Relaxed structures: R-3m CdCN2(01-12) on P3221 SiO2(10-10)

4 cells of CdCN2(01-12) on 3 of SiO2(10-10), with [01-1-1] along [0001]; the film is strained by +3.5% and +2.1% in the plane and −2.9% along its normal. The learned potential PET-MAD placed the film on the substrate, for up to three pairs of terminations. DFT then relaxed up to 6 Å on each side of the interface, with the rest of the substrate held and the rest of the film rigid, and the same atoms of each slab alone.

The interface (28 C, 28 Cd, 56 N, 90 O and 45 Si atoms), relaxed in r2SCAN+rVV10:
247
Lattice="0 5.3827 0 -14.622 0 0 0 0 53.76" pbc="T T F"
O -10.149 4.505 7.089
O -5.275 4.505 7.089
O -0.401 4.505 7.089
Si -9.779 3.753 8.34
Si -4.905 3.753 8.34
Si -0.031 3.753 8.34
O -10.487 2.419 8.882
O -5.613 2.419 8.882
O -0.739 2.419 8.882
O -13.547 4.196 9.436
O -8.673 4.196 9.436
O -3.799 4.196 9.436
O -12.494 1.178 10.026
O -7.62 1.178 10.026
O -2.746 1.178 10.026
Si -11.027 1.794 10.272
Si -6.153 1.794 10.272
Si -1.279 1.794 10.272
Si -13.462 5.38 10.548
Si -8.588 5.38 10.548
Si -3.714 5.38 10.548
O -10.067 0.599 10.778
O -5.193 0.599 10.778
O -0.319 0.599 10.778
O -11.06 2.972 11.374
O -6.186 2.972 11.374
O -1.312 2.972 11.374
O -12.926 4.76 11.931
O -8.052 4.76 11.931
O -3.178 4.76 11.931
Si -12.003 3.579 12.534
Si -7.129 3.579 12.534
Si -2.255 3.579 12.534
O -12.946 2.396 13.099
O -8.072 2.396 13.099
O -3.198 2.396 13.099
O -11.078 4.193 13.699
O -6.204 4.193 13.699
O -1.33 4.193 13.699
O -10.093 1.19 14.268
O -5.219 1.19 14.268
O -0.345 1.19 14.268
Si -13.49 1.794 14.493
Si -8.616 1.794 14.493
Si -3.742 1.794 14.493
Si -11.053 0 14.793
Si -6.179 0 14.793
Si -1.305 0 14.793
O -12.53 0.604 15.019
O -7.656 0.604 15.019
O -2.782 0.604 15.019
O -13.515 2.984 15.588
O -8.641 2.984 15.588
O -3.767 2.984 15.588
O -10.51 4.779 16.186
O -5.636 4.779 16.186
O -0.762 4.779 16.186
Si -14.449 3.588 16.754
Si -9.575 3.588 16.754
Si -4.701 3.588 16.754
O -10.51 2.398 17.322
O -5.636 2.398 17.322
O -0.762 2.398 17.322
O -13.515 4.193 17.92
O -8.641 4.193 17.92
O -3.767 4.193 17.92
O -12.53 1.19 18.488
O -7.656 1.19 18.488
O -2.782 1.19 18.488
Si -11.053 1.794 18.714
Si -6.179 1.794 18.714
Si -1.305 1.794 18.714
Si -13.49 0 19.015
Si -8.616 0 19.015
Si -3.742 0 19.015
O -10.093 0.604 19.24
O -5.219 0.604 19.24
O -0.345 0.604 19.24
O -11.078 2.984 19.809
O -6.204 2.984 19.809
O -1.33 2.984 19.809
O -12.947 4.779 20.407
O -8.073 4.779 20.407
O -3.199 4.779 20.407
Si -12.012 3.588 20.975
Si -7.138 3.588 20.975
Si -2.264 3.588 20.975
O -12.947 2.398 21.543
O -8.073 2.398 21.543
O -3.199 2.398 21.543
O -11.078 4.193 22.141
O -6.204 4.193 22.141
O -1.33 4.193 22.141
O -10.093 1.19 22.709
O -5.219 1.19 22.709
O -0.345 1.19 22.709
Si -13.49 1.794 22.935
Si -8.616 1.794 22.935
Si -3.742 1.794 22.935
Si -11.051 0 23.237
Si -6.177 0.002 23.235
Si -1.305 0.007 23.229
O -12.53 0.602 23.458
O -7.656 0.601 23.456
O -2.787 0.598 23.457
O -13.526 2.969 24.046
O -3.777 2.979 24.034
O -8.679 2.953 24.067
O -10.51 4.779 24.632
O -5.623 4.787 24.628
O -0.725 4.817 24.615
Si -14.537 3.536 25.166
Si -9.666 3.525 25.212
Si -4.759 3.538 25.181
O -0.99 2.389 25.539
O -10.68 2.359 25.695
O -5.753 2.359 25.65
O -13.643 4.007 26.447
O -3.846 4.057 26.423
O -8.757 4.074 26.452
O -7.779 1.186 26.822
O -3 1.176 26.849
O -12.665 1.056 26.962
Si -1.507 1.826 26.971
Si -11.212 1.785 27.127
Si -6.291 1.806 27.077
O -0.598 0.539 27.34
Si -8.72 0.009 27.382
Si -13.744 5.316 27.378
Si -3.906 5.338 27.383
O -5.402 0.518 27.55
O -10.201 0.587 27.584
O -1.39 2.984 28.046
O -11.215 2.942 28.223
O -6.262 2.94 28.191
N -8.184 4.906 28.974
N -3.46 4.89 29.046
N -13.606 4.943 29.102
Cd -9.408 3.158 29.703
C -7.599 0.279 29.787
C -13.957 0.527 29.809
C -3.481 0.494 29.793
Cd -1.683 3.007 30.038
Cd -12.501 3.114 30.034
Cd -5.455 2.794 30.057
N -14.284 1.495 30.455
N -3.493 1.489 30.49
C -10.786 0.425 30.584
N -7.019 0.992 30.555
N -10.875 4.619 30.584
N -10.708 1.666 30.691
N -5.257 3.343 32.184
N -1.707 3.419 32.178
N -8.724 3.334 32.353
N -12.793 3.329 32.464
C -5.269 4.48 32.67
C -1.676 4.559 32.651
Cd -7.215 1.694 32.757
Cd -14.391 1.754 32.787
Cd -3.507 1.794 32.795
C -8.824 4.463 32.812
Cd -10.735 1.941 32.858
C -12.728 4.487 32.86
N -1.651 0.3 33.148
N -5.273 0.212 33.18
N -12.643 0.273 33.244
N -8.945 0.229 33.257
N -14.442 2.045 35.088
N -10.787 2.045 35.088
N -7.131 2.045 35.088
N -3.476 2.045 35.088
Cd -12.615 0.51 35.517
Cd -8.959 0.51 35.517
Cd -5.304 0.51 35.517
Cd -1.648 0.51 35.517
C -14.443 3.201 35.516
C -10.787 3.201 35.516
C -7.132 3.201 35.516
C -3.476 3.201 35.516
N -14.443 4.357 35.944
N -10.788 4.357 35.944
N -7.132 4.357 35.944
N -3.477 4.357 35.944
N -12.614 0.836 37.827
N -8.959 0.836 37.827
N -5.303 0.836 37.827
N -1.648 0.836 37.827
C -12.615 1.992 38.255
C -8.96 1.992 38.255
C -5.304 1.992 38.255
C -1.649 1.992 38.255
Cd -14.443 4.684 38.256
Cd -10.787 4.684 38.256
Cd -7.132 4.684 38.256
Cd -3.476 4.684 38.256
N -12.616 3.148 38.683
N -8.96 3.148 38.683
N -5.305 3.148 38.683
N -1.649 3.148 38.683
N -14.442 5.011 40.566
N -10.787 5.011 40.566
N -7.131 5.011 40.566
N -3.476 5.011 40.566
C -14.443 0.784 40.995
C -10.787 0.784 40.995
C -7.132 0.784 40.995
C -3.476 0.784 40.995
Cd -12.615 3.476 40.995
Cd -8.959 3.476 40.995
Cd -5.304 3.476 40.995
Cd -1.648 3.476 40.995
N -14.443 1.94 41.423
N -10.788 1.94 41.423
N -7.132 1.94 41.423
N -3.477 1.94 41.423
N -12.613 3.699 43.333
N -8.958 3.699 43.333
N -5.302 3.699 43.333
N -1.647 3.699 43.333
C -12.615 4.881 43.672
C -8.959 4.881 43.672
C -5.304 4.881 43.672
C -1.648 4.881 43.672
Cd -14.444 2.191 43.753
Cd -10.788 2.191 43.753
Cd -7.133 2.191 43.753
Cd -3.477 2.191 43.753
N -12.616 0.678 44.008
N -8.961 0.678 44.008
N -5.305 0.678 44.008
N -1.65 0.678 44.008
N -14.44 2.304 46.166
N -10.784 2.304 46.166
N -7.129 2.304 46.166
N -3.473 2.304 46.166
Cd -12.611 0.758 46.352
Cd -8.956 0.758 46.352
Cd -5.3 0.758 46.352
Cd -1.645 0.758 46.352
C -14.439 3.522 46.431
C -10.784 3.522 46.431
C -7.128 3.522 46.431
C -3.473 3.522 46.431
N -14.44 4.718 46.663
N -10.785 4.718 46.663
N -7.129 4.718 46.663
N -3.474 4.718 46.663

The strained slab of R-3m CdCN2(01-12) alone (28 C, 28 Cd and 56 N atoms), relaxed in r2SCAN+rVV10:
112
Lattice="0 5.3827 0 -14.622 0 0 0 0 30.24" pbc="T T F"
N -14.446 4.63 6.709
N -10.79 4.63 6.709
N -7.135 4.63 6.709
N -3.479 4.63 6.709
C -14.446 0.443 6.955
C -10.79 0.443 6.955
C -7.135 0.443 6.955
C -3.479 0.443 6.955
Cd -12.618 3.211 7.04
Cd -8.963 3.211 7.04
Cd -5.307 3.211 7.04
Cd -1.652 3.211 7.04
N -14.446 1.659 7.231
N -10.79 1.659 7.231
N -7.135 1.659 7.231
N -3.479 1.659 7.231
N -12.617 3.307 9.353
N -8.962 3.307 9.353
N -5.306 3.307 9.353
N -1.651 3.307 9.353
Cd -14.445 1.791 9.636
Cd -10.79 1.791 9.636
Cd -7.134 1.791 9.635
Cd -3.479 1.791 9.636
C -12.617 4.486 9.697
C -8.962 4.486 9.697
C -5.306 4.486 9.697
C -1.651 4.486 9.697
N -12.617 0.285 10.039
N -8.962 0.285 10.039
N -5.306 0.285 10.039
N -1.651 0.285 10.039
N -14.443 2.034 11.952
N -10.788 2.034 11.952
N -7.132 2.034 11.952
N -3.477 2.034 11.952
Cd -12.616 0.499 12.381
Cd -8.96 0.499 12.381
Cd -5.305 0.499 12.381
Cd -1.649 0.499 12.381
C -14.444 3.19 12.381
C -10.788 3.19 12.381
C -7.133 3.19 12.381
C -3.477 3.19 12.381
N -14.444 4.346 12.809
N -10.789 4.346 12.809
N -7.133 4.346 12.809
N -3.478 4.346 12.809
N -12.616 0.825 14.692
N -8.96 0.825 14.692
N -5.305 0.825 14.692
N -1.649 0.825 14.692
C -12.616 1.982 15.12
C -8.961 1.982 15.12
C -5.305 1.982 15.12
C -1.65 1.982 15.12
Cd -14.444 4.673 15.12
Cd -10.788 4.673 15.12
Cd -7.133 4.673 15.12
Cd -3.477 4.673 15.12
N -12.617 3.138 15.548
N -8.961 3.138 15.548
N -5.306 3.138 15.548
N -1.65 3.138 15.548
N -14.443 5 17.431
N -10.788 5 17.431
N -7.132 5 17.431
N -3.477 5 17.431
C -14.444 0.773 17.859
C -10.788 0.773 17.859
C -7.133 0.773 17.859
C -3.477 0.773 17.859
Cd -12.616 3.465 17.86
Cd -8.96 3.465 17.86
Cd -5.305 3.465 17.86
Cd -1.649 3.465 17.86
N -14.444 1.929 18.287
N -10.789 1.929 18.287
N -7.133 1.929 18.287
N -3.478 1.929 18.287
N -12.614 3.688 20.198
N -8.959 3.688 20.198
N -5.303 3.688 20.198
N -1.648 3.688 20.198
C -12.616 4.87 20.537
C -8.96 4.87 20.537
C -5.305 4.87 20.537
C -1.649 4.87 20.537
Cd -14.445 2.18 20.618
Cd -10.789 2.18 20.618
Cd -7.134 2.18 20.618
Cd -3.478 2.18 20.618
N -12.617 0.667 20.873
N -8.962 0.667 20.873
N -5.306 0.667 20.873
N -1.651 0.667 20.873
N -14.441 2.293 23.031
N -10.785 2.293 23.031
N -7.13 2.293 23.031
N -3.474 2.293 23.031
Cd -12.612 0.747 23.217
Cd -8.957 0.747 23.217
Cd -5.301 0.747 23.217
Cd -1.646 0.747 23.217
C -14.441 3.511 23.296
C -10.785 3.511 23.296
C -7.13 3.511 23.296
C -3.474 3.511 23.296
N -14.441 4.707 23.528
N -10.786 4.707 23.528
N -7.13 4.707 23.528
N -3.475 4.707 23.528

The interface (28 C, 28 Cd, 56 N, 90 O and 45 Si atoms), relaxed in r2SCAN+rVV10:
247
Lattice="0 5.3827 0 -14.622 0 0 0 0 51.84" pbc="T T F"
O -13.638 3.945 6.502
O -8.764 3.945 6.502
O -3.89 3.945 6.502
O -11.87 0.761 6.741
O -6.996 0.761 6.741
O -2.122 0.761 6.741
Si -13.154 5.165 7.292
Si -8.28 5.165 7.292
Si -3.406 5.165 7.292
Si -10.784 1.584 7.509
Si -5.91 1.584 7.509
Si -1.036 1.584 7.509
O -14.216 1.032 7.598
O -9.342 1.032 7.598
O -4.468 1.032 7.598
O -11.064 2.802 8.454
O -6.19 2.802 8.454
O -1.316 2.802 8.454
O -12.652 4.863 8.856
O -7.778 4.863 8.856
O -2.904 4.863 8.856
Si -11.986 3.586 9.551
Si -7.112 3.586 9.551
Si -2.238 3.586 9.551
O -12.996 2.469 10.126
O -8.122 2.469 10.126
O -3.248 2.469 10.126
O -11.05 4.16 10.737
O -6.176 4.16 10.737
O -1.302 4.16 10.737
O -10.09 1.18 11.261
O -5.216 1.18 11.261
O -0.342 1.18 11.261
Si -13.493 1.802 11.505
Si -8.619 1.802 11.505
Si -3.745 1.802 11.505
Si -11.053 0 11.806
Si -6.179 0 11.806
Si -1.305 0 11.806
O -12.53 0.604 12.032
O -7.656 0.604 12.032
O -2.782 0.604 12.032
O -13.515 2.984 12.601
O -8.641 2.984 12.601
O -3.767 2.984 12.601
O -10.51 4.779 13.199
O -5.636 4.779 13.199
O -0.762 4.779 13.199
Si -14.449 3.588 13.767
Si -9.575 3.588 13.767
Si -4.701 3.588 13.767
O -10.51 2.398 14.335
O -5.636 2.398 14.335
O -0.762 2.398 14.335
O -13.515 4.193 14.933
O -8.641 4.193 14.933
O -3.767 4.193 14.933
O -12.53 1.19 15.501
O -7.656 1.19 15.501
O -2.782 1.19 15.501
Si -11.053 1.794 15.727
Si -6.179 1.794 15.727
Si -1.305 1.794 15.727
Si -13.49 0 16.027
Si -8.616 0 16.027
Si -3.742 0 16.027
O -10.093 0.604 16.253
O -5.219 0.604 16.253
O -0.345 0.604 16.253
O -11.078 2.984 16.822
O -6.204 2.984 16.822
O -1.33 2.984 16.822
O -12.947 4.779 17.419
O -8.073 4.779 17.419
O -3.199 4.779 17.419
Si -12.012 3.588 17.988
Si -7.138 3.588 17.988
Si -2.264 3.588 17.988
O -12.947 2.398 18.556
O -8.073 2.398 18.556
O -3.199 2.398 18.556
O -11.078 4.193 19.154
O -6.204 4.193 19.154
O -1.33 4.193 19.154
O -10.093 1.19 19.722
O -5.219 1.19 19.722
O -0.345 1.19 19.722
Si -13.49 1.794 19.948
Si -8.616 1.794 19.948
Si -3.742 1.794 19.948
Si -11.053 0 20.248
Si -6.179 0 20.248
Si -1.305 0 20.248
O -12.53 0.604 20.474
O -7.656 0.604 20.474
O -2.782 0.604 20.474
O -13.515 2.984 21.043
O -8.641 2.984 21.043
O -3.767 2.984 21.043
O -10.504 4.795 21.642
O -5.636 4.769 21.638
O -0.769 4.768 21.641
Si -14.466 3.566 22.2
Si -9.593 3.581 22.19
Si -4.674 3.611 22.238
O -0.755 2.316 22.676
O -10.56 2.392 22.698
O -5.604 2.48 22.941
O -13.563 4.143 23.408
O -8.659 4.141 23.375
O -3.721 4.265 23.358
O -12.57 1.149 23.847
O -7.618 1.113 23.919
O -2.77 1.237 23.963
Si -11.105 1.77 24.077
Si -1.273 1.809 24.117
Si -6.18 1.765 24.268
Si -8.655 5.369 24.43
Si -3.689 0.026 24.51
Si -13.513 5.372 24.463
O -10.136 0.588 24.584
O -0.354 0.614 24.707
O -5.179 0.602 24.775
O -1.203 3.119 25.066
O -11.155 2.958 25.178
O -6.389 2.825 25.496
O -8.216 4.735 25.846
O -3.134 4.73 25.866
O -12.909 4.81 25.865
Si -12.201 3.422 26.313
Si -2.201 3.475 26.293
Si -7.655 3.324 26.388
O -8.686 2.165 26.681
O -13.198 2.28 26.75
O -2.944 2.182 26.801
N -1.183 4.025 27.628
N -11.23 3.808 27.765
N -7.039 3.797 27.983
C -0.879 4.948 28.34
C -11.287 4.86 28.394
Cd -9.631 1.968 28.514
C -7.346 4.854 28.552
Cd -13.392 1.727 28.7
Cd -2.479 1.928 28.84
Cd -5.83 2.073 28.834
N -11.326 0.513 29.039
N -7.633 0.505 29.113
N -0.569 0.477 29.113
N -4.146 3.517 29.135
C -4.209 4.709 29.159
N -4.254 0.568 29.283
N -9.658 2.359 30.801
N -13.229 2.295 30.882
N -2.179 2.235 31.143
N -6.124 2.262 31.211
C -13.243 3.445 31.325
C -9.653 3.488 31.293
Cd -0.521 0.65 31.442
Cd -7.824 0.732 31.434
Cd -11.437 0.76 31.405
Cd -4.185 0.786 31.515
C -2.244 3.402 31.512
C -6.081 3.436 31.555
N -13.257 4.585 31.79
N -9.651 4.612 31.799
N -6.029 4.619 31.895
N -2.319 4.575 31.883
N -11.467 0.985 33.743
N -7.812 0.985 33.743
N -4.157 0.985 33.743
N -0.501 0.985 33.743
C -11.468 2.141 34.172
C -7.813 2.141 34.172
C -4.157 2.141 34.172
C -0.502 2.141 34.172
Cd -13.296 4.833 34.172
Cd -9.64 4.833 34.172
Cd -5.985 4.833 34.172
Cd -2.329 4.833 34.172
N -11.469 3.297 34.6
N -7.813 3.297 34.6
N -4.158 3.297 34.6
N -0.502 3.297 34.6
N -13.295 5.159 36.482
N -9.64 5.159 36.482
N -5.984 5.159 36.482
N -2.329 5.159 36.482
C -13.296 0.933 36.911
C -9.64 0.933 36.911
C -5.985 0.933 36.911
C -2.329 0.933 36.911
Cd -11.468 3.625 36.911
Cd -7.812 3.625 36.911
Cd -4.157 3.625 36.911
Cd -0.501 3.625 36.911
N -13.296 2.089 37.339
N -9.641 2.089 37.339
N -5.985 2.089 37.339
N -2.33 2.089 37.339
N -11.467 3.951 39.221
N -7.812 3.951 39.221
N -4.157 3.951 39.221
N -0.501 3.951 39.221
C -11.468 5.107 39.65
C -7.813 5.107 39.65
C -4.157 5.107 39.65
C -0.502 5.107 39.65
Cd -13.296 2.416 39.65
Cd -9.64 2.416 39.65
Cd -5.985 2.416 39.65
Cd -2.329 2.416 39.65
N -11.469 0.881 40.078
N -7.813 0.881 40.078
N -4.158 0.881 40.078
N -0.502 0.881 40.078
N -13.294 2.64 41.989
N -9.638 2.64 41.989
N -5.983 2.64 41.989
N -2.327 2.64 41.989
C -13.296 3.821 42.328
C -9.64 3.821 42.328
C -5.985 3.821 42.328
C -2.329 3.821 42.328
Cd -11.469 1.131 42.409
Cd -7.814 1.131 42.409
Cd -4.158 1.131 42.409
Cd -0.503 1.131 42.409
N -13.297 5.001 42.664
N -9.642 5.001 42.664
N -5.986 5.001 42.664
N -2.331 5.001 42.664
N -11.465 1.244 44.822
N -7.81 1.244 44.822
N -4.154 1.244 44.822
N -0.499 1.244 44.822
Cd -13.292 5.081 45.007
Cd -9.637 5.081 45.007
Cd -5.981 5.081 45.007
Cd -2.326 5.081 45.007
C -11.465 2.462 45.087
C -7.809 2.462 45.087
C -4.154 2.462 45.087
C -0.498 2.462 45.087
N -11.465 3.658 45.319
N -7.81 3.658 45.319
N -4.154 3.658 45.319
N -0.499 3.658 45.319
